Relaxed structures: Zn0.75Cd0.25S0.8125Te0.1875/Zn0.625Cd0.0625Mg0.3125S0.4375Se0.5625 on GaAs(001)

Each layer is strained to the substrate's lattice, and an alloy is one quasirandom cell.

Bulk Zn0.625Cd0.0625Mg0.3125S0.4375Se0.5625, strained in its (001) plane (1 Cd, 5 Mg, 7 S, 9 Se and 10 Zn atoms), relaxed in r2SCAN+rVV10:
32
Lattice="7.9917 0 0 0 7.9917 0 0 0 11.255" pbc="T T T"
Zn 0.03 0.031 0.738
Zn 3.975 0.076 0.721
Zn 4.041 3.908 0.672
Mg 7.936 3.993 0.702
S 2.01 0.039 2.008
Se 5.986 0.034 2.143
Se 2.055 3.943 2.09
Se 5.927 3.959 2.235
Mg 2.016 6.077 3.449
Zn 5.963 6.024 3.549
Mg 2.007 1.894 3.602
Zn 5.974 1.962 3.659
S 7.931 1.93 4.943
S 4.051 1.966 4.989
Se 4.025 6.016 5.013
Se 7.953 6.078 4.956
Mg 0.003 3.936 6.329
Zn 4.006 3.916 6.303
Zn 4.035 0.07 6.365
Zn 7.923 0.083 6.38
S 2.001 0.092 7.549
S 2.072 3.899 7.602
S 5.962 0.035 7.735
Se 5.926 3.969 7.814
Cd 2.044 6.008 8.986
Mg 2.107 1.976 9.082
Zn 5.961 6.089 9.072
Zn 5.916 1.906 9.17
Se 7.967 1.939 10.485
Se 7.914 6.076 10.527
S 4.049 1.968 10.583
Se 4.084 6.011 10.627

A superlattice of the two layers (7 Cd, 8 Mg, 30 S, 14 Se, 4 Te and 33 Zn atoms), relaxed in r2SCAN:
96
Lattice="7.9917 0 0 0 7.9917 0 0 0 33.6246" pbc="T T T"
Cd 4.148 3.969 0.619
Zn 7.847 3.965 0.669
Zn 4.009 0.037 0.792
Zn 7.961 0.032 0.778
S 1.99 0.018 2.069
S 5.987 7.913 2.066
Te 1.921 3.979 2.208
S 6.096 4.113 2.205
Zn 6.013 6.07 3.522
Zn 1.985 6.194 3.548
Zn 1.976 1.793 3.585
Cd 5.994 1.969 3.563
S 0.014 6.096 4.845
S 3.979 6.086 4.821
S 3.861 1.914 4.942
S 0.115 1.908 4.961
Zn 0.09 4.027 6.003
Zn 3.891 4.028 6.002
Zn 0.028 7.968 6.303
Zn 3.933 7.967 6.3
S 5.984 7.986 7.445
Te 5.987 3.992 7.495
S 1.965 7.983 7.696
Te 1.989 4.01 7.763
Zn 1.969 1.811 9.201
Cd 6.031 1.82 9.181
Zn 1.971 6.184 9.195
Cd 6.032 6.161 9.178
S 3.899 1.796 10.549
S 3.891 6.195 10.52
S 0.113 6.076 10.636
S 0.098 1.923 10.669
Cd 4.083 4.009 11.762
Zn 7.958 4.022 11.827
Zn 0.071 7.972 12.043
Zn 3.949 7.97 12.021
S 5.995 7.884 13.209
S 6.114 4.128 13.27
S 2.027 7.977 13.402
Te 1.948 3.976 13.469
Cd 6.012 1.984 14.637
Zn 6.018 6.045 14.667
Zn 2.023 1.802 14.865
Zn 2.02 6.148 14.857
S 7.961 6.105 16.045
S 0.073 1.879 16.133
S 4.061 6.022 16.066
S 3.962 1.959 16.153
Mg 0.012 4.007 17.317
Zn 4.014 4.007 17.362
Zn 3.983 7.967 17.424
Zn 0.023 7.967 17.469
S 2.016 7.99 18.723
Se 5.981 0.007 18.847
Se 2.049 3.983 18.798
Se 5.965 3.974 18.856
Zn 5.974 5.997 20.24
Mg 2.005 6.076 20.192
Mg 2.011 1.901 20.257
Zn 5.972 1.979 20.306
S 7.93 1.921 21.608
S 4.05 1.977 21.654
Se 4.036 6.012 21.706
Se 7.941 6.062 21.68
Zn 4.032 0.08 23.04
Mg 0 3.902 23.019
Zn 3.998 3.915 22.988
Zn 7.911 0.087 23.077
S 2 0.098 24.238
S 2.066 3.895 24.292
S 5.949 0.041 24.432
Se 5.918 3.972 24.504
Cd 2.038 6.009 25.676
Mg 2.109 1.978 25.771
Zn 5.952 6.091 25.778
Zn 5.905 1.915 25.865
Se 7.968 1.947 27.157
Se 7.911 6.057 27.224
S 4.038 1.974 27.286
Se 4.07 6.015 27.339
Zn 4.041 3.909 28.644
Zn 0.042 0.037 28.653
Zn 3.963 0.086 28.693
Mg 7.923 3.971 28.659
S 1.981 0.062 29.974
Se 6.019 0.053 30.062
Se 2.039 3.928 30.052
Se 5.927 3.947 30.22
Mg 1.97 6.07 31.376
Zn 5.99 6.061 31.475
Mg 1.967 1.908 31.6
Zn 6.007 1.921 31.643
S 4.047 1.834 32.915
Se 7.942 6.026 32.94
Se 4.009 6.156 32.857
S 7.91 1.967 33.022
